Relaxed structures from a DFT study of these cases:
- the reaction Co(py)* + pyridine(g) → Co(py)2* (py = pyridine) at the added Co atom (originally bonded to 4 Cl) on CoCl2(10-14) with one added CoCl2 unit
- the reaction Co(py)2* + 2 Cl* → CoCl2(py)2(g) (py = pyridine) at the added Co atom (originally bonded to 4 Cl) on CoCl2(10-14) with one added CoCl2 unit
- the reaction Co* + 2 Cl* → CoCl2(g) at the added Co atom (originally bonded to 4 Cl) on CoCl2(10-14) with one added CoCl2 unit
- the reaction Co* + 2 Cl* + 2 pyridine(g) → CoCl2(py)2(g) (py = pyridine) at the added Co atom (originally bonded to 4 Cl) on CoCl2(10-14) with one added CoCl2 unit
- the etch reaction CoCl2(s) + 2 pyridine(g) → CoCl2(py)2(g) (py = pyridine) of bulk CoCl2 (R-3m)
- the added Co atom (originally bonded to 4 Cl) carrying 1 py (py = pyridine) on CoCl2(10-14) with one added CoCl2 unit
- the added Co atom (originally bonded to 4 Cl) carrying 2 py (py = pyridine) on CoCl2(10-14) with one added CoCl2 unit

They can include metastable forms and reference structures, such as a clean host or a free molecule. Learned potentials proposed many of the starting structures, and made any amorphous part.

A slab (C10Cl50Co25H10N2, net moment 75 μB), relaxed in r2SCAN+rVV10 with the first 18 atoms held:
97
Lattice="12.6963 0 0 4.9352 11.6979 0 0 0 30" pbc="T T F"
Cl 12.586 0.162 6.004
Cl 2.826 2.115 6
Cl 5.766 4.064 6.002
Cl 8.706 6.013 6.003
Cl 11.646 7.96 6.004
Cl 14.584 9.909 6.005
Cl 7.898 0.851 6.411
Cl 10.836 2.801 6.411
Cl 13.774 4.753 6.413
Cl 4.016 6.702 6.414
Cl 6.955 8.65 6.414
Cl 9.894 10.598 6.411
Co 10.335 0.365 6.519
Co 13.272 2.317 6.518
Co 3.514 4.268 6.518
Co 6.454 6.216 6.52
Co 9.395 8.165 6.52
Co 12.332 10.114 6.519
Co 7.803 0.995 8.81
Cl 5.414 1.404 8.837
Co 10.737 2.968 8.819
Co 13.665 4.927 8.843
Co 3.899 6.87 8.845
Co 6.842 8.808 8.823
Co 9.796 10.742 8.812
Cl 10.207 0.574 8.854
Cl 13.137 2.54 8.854
Cl 8.352 3.354 8.855
Cl 3.368 4.489 8.859
Cl 11.291 5.326 8.899
Cl 6.302 6.43 8.856
Cl 14.219 7.272 8.942
Cl 9.252 8.365 8.855
Cl 4.454 9.213 8.902
Cl 12.201 10.309 8.855
Cl 7.411 11.154 8.863
Cl 7.735 1.086 11.235
Cl 9.739 10.842 11.24
Cl 0.057 0.011 11.278
Co 5.356 1.493 11.256
Cl 2.957 1.948 11.279
Cl 10.669 3.052 11.26
Co 8.283 3.425 11.291
Cl 5.872 3.881 11.28
Cl 13.594 4.997 11.307
Cl 8.78 5.8 11.269
Cl 3.86 6.961 11.309
Cl 6.793 8.905 11.267
Co 7.373 11.249 11.305
Co 11.206 5.408 11.351
Co 14.157 7.364 11.411
Cl 11.755 7.755 11.45
Co 4.411 9.322 11.354
Cl 14.732 9.729 11.456
Co 12.545 0.232 13.592
Cl 5.28 1.599 13.648
Co 2.816 2.102 13.612
Co 5.786 4.043 13.616
Co 8.669 6.09 13.579
Cl 8.169 3.545 13.707
Cl 7.299 11.421 13.737
Cl 11.005 5.488 13.794
Cl 14.081 7.469 13.812
Cl 4.422 9.533 13.79
Co 11.614 7.895 13.89
Cl 9.251 8.267 13.927
Co 14.669 9.898 13.9
Cl 10.306 0.528 13.951
Cl 12.289 10.193 14.022
Cl 13.288 2.34 14.216
Cl 3.559 4.201 14.27
Cl 6.452 6.17 14.261
Cl 11.585 7.846 16.325
Cl 14.751 9.878 16.329
H 8.392 0.961 16.36
C 7.335 1.061 16.589
H 7.343 3.195 16.665
Co 12.536 9.846 16.706
N 11.572 11.616 16.68
C 6.739 2.301 16.75
H 9.717 10.731 16.887
C 10.245 11.679 16.874
C 4.644 1.184 17.024
C 5.372 2.367 16.98
H 4.874 3.323 17.082
H 3.569 1.188 17.157
N 12.646 9.733 18.773
H 14.058 11.233 18.786
H 11.274 8.21 18.934
C 13.474 10.57 19.414
C 11.917 8.874 19.498
C 13.602 10.582 20.792
C 11.99 8.822 20.881
H 14.288 11.275 21.26
H 11.385 8.107 21.421
C 12.846 9.691 21.541
H 12.928 9.671 22.621

A slab (C10Cl50Co25H10N2, net moment 75 μB), relaxed in r2SCAN+rVV10 with the first 18 atoms held:
97
Lattice="12.6963 0 0 4.9352 11.6979 0 0 0 30" pbc="T T F"
Cl 12.586 0.162 6.004
Cl 2.826 2.115 6
Cl 5.766 4.064 6.002
Cl 8.706 6.013 6.003
Cl 11.646 7.96 6.004
Cl 14.584 9.909 6.005
Cl 7.898 0.851 6.411
Cl 10.836 2.801 6.411
Cl 13.774 4.753 6.413
Cl 4.016 6.702 6.414
Cl 6.955 8.65 6.414
Cl 9.894 10.598 6.411
Co 10.335 0.365 6.519
Co 13.272 2.317 6.518
Co 3.514 4.268 6.518
Co 6.454 6.216 6.52
Co 9.395 8.165 6.52
Co 12.332 10.114 6.519
Co 7.776 1.024 8.846
Co 10.72 2.96 8.82
Co 13.681 4.899 8.81
Co 3.923 6.844 8.812
Cl 14.233 7.26 8.844
Co 6.857 8.815 8.821
Cl 4.471 9.203 8.849
Co 9.784 10.776 8.844
Cl 10.18 0.579 8.853
Cl 5.4 1.428 8.94
Cl 13.133 2.521 8.853
Cl 8.334 3.363 8.909
Cl 3.39 4.461 8.856
Cl 11.294 5.31 8.853
Cl 6.324 6.422 8.857
Cl 9.257 8.386 8.856
Cl 12.182 10.339 8.859
Cl 7.411 11.173 8.898
Cl 13.635 5.005 11.233
Cl 3.852 6.943 11.242
Cl 7.735 1.11 11.31
Cl 10.677 3.048 11.255
Co 11.259 5.397 11.281
Cl 8.877 5.855 11.283
Co 14.171 7.355 11.27
Cl 11.781 7.802 11.305
Cl 6.783 8.9 11.262
Co 4.396 9.283 11.275
Cl 14.682 9.734 11.281
Cl 9.71 10.846 11.305
Cl 17.596 11.651 11.252
Co 5.327 1.526 11.401
Co 8.296 3.468 11.374
Co 7.324 11.256 11.352
Cl 2.922 1.901 11.469
Cl 5.927 3.88 11.501
Co 12.549 0.241 13.56
Co 8.686 6.023 13.603
Co 11.668 7.924 13.649
Co 14.571 9.935 13.613
Cl 11.222 5.525 13.671
Cl 14.12 7.472 13.702
Cl 4.27 9.42 13.692
Cl 5.227 1.613 13.793
Cl 8.335 3.654 13.824
Cl 7.115 11.317 13.806
Cl 13.161 2.411 13.896
Cl 6.455 6.338 13.938
Co 2.821 2.006 13.953
Co 5.87 4.006 13.995
Cl 3.404 4.43 13.95
Cl 10.329 0.365 14.217
Cl 9.457 8.089 14.331
Cl 12.351 10.063 14.255
H 4.12 6.987 15.323
Cl 2.879 2.019 16.35
Cl 5.73 3.859 16.29
Co 3.179 4.319 16.276
H 5.292 8.95 16.27
C 4.309 7.06 16.388
H 14.321 6.84 16.598
N 13.874 4.823 16.671
C 13.524 6.12 16.723
H 13.219 2.874 16.753
C 12.902 3.906 16.812
C 12.22 6.542 16.914
H 11.998 7.602 16.937
C 4.962 8.156 16.927
C 11.574 4.248 17.005
H 10.83 3.465 17.088
C 11.221 5.587 17.056
N 3.901 6.03 17.142
H 10.188 5.885 17.185
C 5.193 8.192 18.293
C 4.122 6.068 18.464
H 5.71 9.032 18.74
H 3.79 5.205 19.031
C 4.758 7.13 19.077
H 4.92 7.114 20.146

A slab (C10Cl50Co25H10N2, net moment 75 μB), relaxed in r2SCAN+rVV10 with the first 18 atoms held:
97
Lattice="12.6963 0 0 4.9352 11.6979 0 0 0 30" pbc="T T F"
Cl 12.586 0.162 6.004
Cl 2.826 2.115 6
Cl 5.766 4.064 6.002
Cl 8.706 6.013 6.003
Cl 11.646 7.96 6.004
Cl 14.584 9.909 6.005
Cl 7.898 0.851 6.411
Cl 10.836 2.801 6.411
Cl 13.774 4.753 6.413
Cl 4.016 6.702 6.414
Cl 6.955 8.65 6.414
Cl 9.894 10.598 6.411
Co 10.335 0.365 6.519
Co 13.272 2.317 6.518
Co 3.514 4.268 6.518
Co 6.454 6.216 6.52
Co 9.395 8.165 6.52
Co 12.332 10.114 6.519
Co 7.776 1.029 8.832
Co 10.725 2.959 8.821
Co 13.681 4.894 8.822
Co 3.922 6.842 8.823
Co 6.854 8.814 8.822
Co 9.779 10.781 8.833
Cl 10.183 0.585 8.852
Cl 5.396 1.433 8.924
Cl 13.138 2.52 8.856
Cl 8.336 3.372 8.892
Cl 3.387 4.46 8.86
Cl 11.296 5.302 8.857
Cl 6.321 6.42 8.858
Cl 14.236 7.246 8.854
Cl 9.252 8.39 8.853
Cl 4.474 9.199 8.857
Cl 12.18 10.344 8.855
Cl 7.403 11.176 8.892
Cl 11.769 7.78 11.221
Cl 14.702 9.726 11.22
Cl 7.734 1.12 11.283
Cl 10.674 3.056 11.262
Co 8.287 3.48 11.342
Cl 13.619 5.005 11.267
Co 11.243 5.396 11.295
Cl 8.852 5.862 11.272
Cl 3.843 6.943 11.267
Co 14.169 7.346 11.29
Cl 6.784 8.898 11.262
Co 4.407 9.285 11.294
Cl 9.712 10.855 11.283
Co 7.322 11.263 11.342
Cl 17.604 11.669 11.271
Co 5.337 1.524 11.383
Cl 2.948 1.915 11.477
Cl 5.903 3.878 11.474
Co 11.613 8.036 13.532
Co 14.531 9.973 13.53
Co 12.54 0.213 13.598
Co 8.681 6.077 13.599
Cl 11.153 5.614 13.706
Cl 14.025 7.564 13.74
Cl 4.241 9.454 13.707
Cl 5.302 1.58 13.823
Cl 8.311 3.663 13.759
Cl 12.249 10.245 13.838
Cl 7.144 11.309 13.757
Co 2.821 2.061 13.92
Co 5.818 4.057 13.915
Cl 13.163 2.357 14.07
Cl 3.491 4.303 14.085
Cl 6.462 6.341 14.062
Cl 10.278 0.388 14.189
Cl 9.404 8.226 14.202
Cl 2.933 1.658 16.367
Cl 6.134 3.814 16.363
H 7.953 1.343 16.702
H 9.466 10.739 16.723
N 6.189 0.271 16.77
C 7.527 0.356 16.844
Co 5.078 1.928 16.878
C 10.542 10.762 16.856
H 10.761 8.657 17.127
C 11.273 9.609 17.082
C 13.257 10.943 17.069
H 14.332 11.06 17.103
C 12.653 9.702 17.209
H 13.251 8.814 17.374
N 4.961 2.086 18.914
H 3.326 0.836 18.985
H 6.563 3.374 19.008
C 4.026 1.402 19.59
C 5.841 2.827 19.603
C 3.942 1.429 20.971
C 5.82 2.905 20.985
H 3.168 0.862 21.471
H 6.549 3.52 21.496
C 4.855 2.193 21.683
H 4.813 2.237 22.765

A slab (C10Cl50Co25H10N2, net moment 75 μB), relaxed in r2SCAN+rVV10 with the first 18 atoms held:
97
Lattice="12.6963 0 0 4.9352 11.6979 0 0 0 30" pbc="T T F"
Cl 12.586 0.162 6.004
Cl 2.826 2.115 6
Cl 5.766 4.064 6.002
Cl 8.706 6.013 6.003
Cl 11.646 7.96 6.004
Cl 14.584 9.909 6.005
Cl 7.898 0.851 6.411
Cl 10.836 2.801 6.411
Cl 13.774 4.753 6.413
Cl 4.016 6.702 6.414
Cl 6.955 8.65 6.414
Cl 9.894 10.598 6.411
Co 10.335 0.365 6.519
Co 13.272 2.317 6.518
Co 3.514 4.268 6.518
Co 6.454 6.216 6.52
Co 9.395 8.165 6.52
Co 12.332 10.114 6.519
Co 7.803 0.998 8.811
Cl 5.414 1.405 8.835
Co 10.734 2.969 8.821
Co 13.664 4.927 8.844
Co 3.898 6.87 8.845
Co 6.84 8.808 8.82
Co 9.799 10.741 8.811
Cl 10.205 0.576 8.854
Cl 13.135 2.541 8.854
Cl 8.351 3.356 8.862
Cl 3.368 4.489 8.858
Cl 11.29 5.325 8.901
Cl 6.302 6.429 8.855
Cl 14.218 7.272 8.941
Cl 9.252 8.364 8.855
Cl 4.453 9.213 8.899
Cl 12.203 10.311 8.855
Cl 7.412 11.154 8.854
Cl 7.733 1.091 11.239
Cl 9.741 10.842 11.235
Cl 0.056 0.014 11.267
Co 5.353 1.495 11.254
Cl 2.954 1.947 11.279
Cl 10.664 3.053 11.265
Co 8.278 3.429 11.304
Cl 5.868 3.882 11.278
Cl 13.596 4.997 11.308
Cl 8.781 5.801 11.278
Cl 3.859 6.964 11.308
Cl 6.788 8.902 11.261
Co 7.373 11.247 11.289
Co 11.206 5.408 11.353
Co 14.156 7.366 11.41
Co 4.409 9.326 11.35
Cl 14.73 9.731 11.449
Cl 11.755 7.754 11.455
Co 12.526 0.23 13.578
Cl 5.286 1.606 13.647
Co 2.841 2.089 13.617
Co 5.78 4.074 13.611
Co 8.657 6.077 13.593
Cl 8.149 3.565 13.737
Cl 7.306 11.396 13.704
Cl 11.009 5.481 13.791
Cl 14.089 7.478 13.813
Cl 4.412 9.544 13.795
Cl 10.294 0.542 13.922
Co 11.625 7.877 13.902
Co 14.656 9.916 13.891
Cl 9.257 8.254 13.951
Cl 12.275 10.187 14.016
Cl 6.426 6.216 14.213
Cl 13.318 2.3 14.264
Cl 3.558 4.204 14.269
Cl 11.615 7.806 16.332
Cl 14.705 9.932 16.322
H 9.586 10.179 16.343
C 9.891 11.196 16.573
H 2.975 0.292 16.667
C 4.031 0.515 16.746
Co 12.488 9.848 16.687
N 11.213 11.414 16.656
C 6.719 0.968 16.855
H 7.796 1.102 16.86
C 4.485 1.805 16.982
C 5.855 2.036 17.019
H 3.786 2.625 17.096
H 6.255 3.033 17.157
H 10.745 8.786 18.816
N 12.553 9.769 18.758
H 14.373 10.721 18.872
C 11.523 9.231 19.426
C 13.557 10.315 19.458
C 11.457 9.222 20.809
C 13.565 10.345 20.843
H 10.606 8.771 21.301
H 14.4 10.795 21.363
C 12.497 9.789 21.532
H 12.475 9.796 22.615
